Relaxed surfaces of Y2Mn5Co12 (R-3m)

Miller indices refer to the conventional cell with roughly a = 8.3 Å, c = 12.1 Å. A slab's termination, or an adsorbate's site, needn't be the most stable one. Unless it was free, the lattice is the bulk crystal's, which may come from another functional.

A (11-20) slab (24 Co, 10 Mn and 4 Y atoms, net moment 70.4 μB), relaxed in RPBE with the first 19 atoms held:
38
Lattice="6.4243 0 0 1.626 9.5051 0 0 0 22.5683" pbc="T T F"
Co 0.813 4.753 9.45
Co 2.373 0.892 9.788
Mn 0.407 2.376 9.773
Co 4.865 3.861 9.758
Co 3.186 5.644 9.758
Mn 1.22 7.129 9.773
Co 5.678 8.614 9.788
Co 0 0 10.096
Co 2.429 3.384 10.673
Co 5.621 6.121 10.673
Co 1.266 1.468 11.896
Y 4.459 1.472 11.896
Mn 6.421 3.788 11.896
Mn 4.025 4.753 11.896
Mn 1.63 5.717 11.896
Y 3.592 8.033 11.896
Co 6.784 8.037 11.896
Co 2.429 3.384 13.118
Co 5.621 6.121 13.118
Mn 3.212 0 7.462
Mn 0.761 1.011 7.681
Mn 7.29 8.494 7.681
Y 2.785 3.282 7.827
Co 5.987 3.273 7.804
Co 2.063 6.232 7.804
Y 5.265 6.223 7.827
Co 4.82 1.301 8.779
Co 3.23 8.204 8.779
Co 0 0 13.654
Co 2.271 0.759 13.88
Co 5.779 8.747 13.88
Co 4.827 3.844 13.967
Co 3.224 5.661 13.967
Co 0.813 4.753 14.073
Mn 6.777 2.316 14.286
Mn 1.274 7.189 14.286
Co 4.357 1.56 14.623
Co 3.693 7.945 14.623

A (11-20) slab (24 Co, 10 Mn and 4 Y atoms, net moment 70.6 μB), relaxed in RPBE with the first 19 atoms held:
38
Lattice="6.4243 0 0 1.626 9.5051 0 0 0 22.5683" pbc="T T F"
Mn 3.212 0 6.212
Mn 0.761 1.011 6.431
Mn 7.29 8.494 6.431
Y 2.785 3.282 6.577
Co 5.987 3.273 6.554
Co 2.063 6.232 6.554
Y 5.265 6.223 6.577
Co 4.82 1.301 7.529
Co 3.23 8.204 7.529
Co 0.813 4.753 8.2
Co 2.373 0.892 8.538
Mn 0.407 2.376 8.523
Co 4.865 3.861 8.508
Co 3.186 5.644 8.508
Mn 1.22 7.129 8.523
Co 5.678 8.614 8.538
Co 0 0 8.846
Co 2.429 3.384 9.423
Co 5.621 6.121 9.423
Co 1.272 1.502 10.626
Y 4.472 1.51 10.559
Y 3.578 7.995 10.559
Co 6.778 8.003 10.626
Mn 6.459 3.751 10.69
Mn 4.025 4.753 10.654
Mn 1.591 5.754 10.69
Co 2.492 3.25 12.014
Co 5.558 6.255 12.014
Co 0 0 12.272
Co 2.262 0.738 12.605
Co 5.788 8.767 12.605
Co 4.859 3.88 12.738
Co 3.191 5.625 12.738
Co 0.813 4.753 12.82
Mn 6.779 2.29 13.088
Mn 1.272 7.215 13.088
Co 4.336 1.589 13.3
Co 3.715 7.916 13.3

A (11-20) slab with O added as an adsorbate (24 Co, 10 Mn, 1 O and 4 Y atoms, net moment 70.1 μB), relaxed in RPBE with the first 19 atoms held:
39
Lattice="6.4243 0 0 1.626 9.5051 0 0 0 22.5683" pbc="T T F"
Co 4.357 1.56 6.696
Co 3.693 7.945 6.696
Mn 6.777 2.316 7.032
Mn 1.274 7.189 7.032
Co 0.813 4.753 7.245
Co 2.271 0.759 7.438
Co 4.827 3.844 7.351
Co 3.224 5.661 7.351
Co 5.779 8.747 7.438
Co 0 0 7.664
Co 2.429 3.384 8.2
Co 5.621 6.121 8.2
Co 1.266 1.468 9.423
Y 4.459 1.472 9.423
Mn 6.421 3.788 9.423
Mn 4.025 4.753 9.423
Mn 1.63 5.717 9.423
Y 3.592 8.033 9.423
Co 6.784 8.037 9.423
Co 2.393 3.4 10.631
Co 5.643 6.114 10.651
Co 1.635 9.5 11.221
Mn 6.813 2.355 11.507
Co 3.229 5.661 11.547
Mn 1.225 7.142 11.515
Co 4.839 3.863 11.557
Co 5.683 8.627 11.58
Co 2.398 0.891 11.65
Co 7.229 4.752 11.939
Co 3.227 8.198 12.52
Co 4.819 1.271 12.568
Y 2.802 3.27 13.489
Co 5.992 3.267 13.49
Co 2.117 6.211 13.467
Mn 0.769 1.016 13.617
Y 5.274 6.289 13.664
Mn 7.339 8.453 13.698
Mn 4.854 9.388 13.938
O 5.869 8.043 14.844

A (11-20) slab (24 Co, 10 Mn and 4 Y atoms, net moment 70.4 μB), relaxed in RPBE with the first 19 atoms held:
38
Lattice="6.4243 0 0 1.626 9.5051 0 0 0 22.5683" pbc="T T F"
Co 4.357 1.56 6.696
Co 3.693 7.945 6.696
Mn 6.777 2.316 7.032
Mn 1.274 7.189 7.032
Co 0.813 4.753 7.245
Co 2.271 0.759 7.438
Co 4.827 3.844 7.351
Co 3.224 5.661 7.351
Co 5.779 8.747 7.438
Co 0 0 7.664
Co 2.429 3.384 8.2
Co 5.621 6.121 8.2
Co 1.266 1.468 9.423
Y 4.459 1.472 9.423
Mn 6.421 3.788 9.423
Mn 4.025 4.753 9.423
Mn 1.63 5.717 9.423
Y 3.592 8.033 9.423
Co 6.784 8.037 9.423
Co 2.4 3.393 10.63
Co 5.651 6.114 10.633
Co 0.002 0 11.216
Mn 6.817 2.362 11.512
Mn 1.236 7.145 11.514
Co 2.38 0.883 11.624
Co 4.824 3.841 11.553
Co 3.224 5.656 11.553
Co 5.678 8.626 11.625
Co 0.815 4.753 11.917
Co 4.822 1.298 12.563
Co 3.237 8.208 12.559
Y 2.785 3.289 13.495
Co 5.99 3.283 13.494
Co 2.066 6.229 13.494
Y 5.273 6.215 13.489
Mn 0.755 1.026 13.641
Mn 7.311 8.483 13.651
Mn 3.212 0.001 13.929
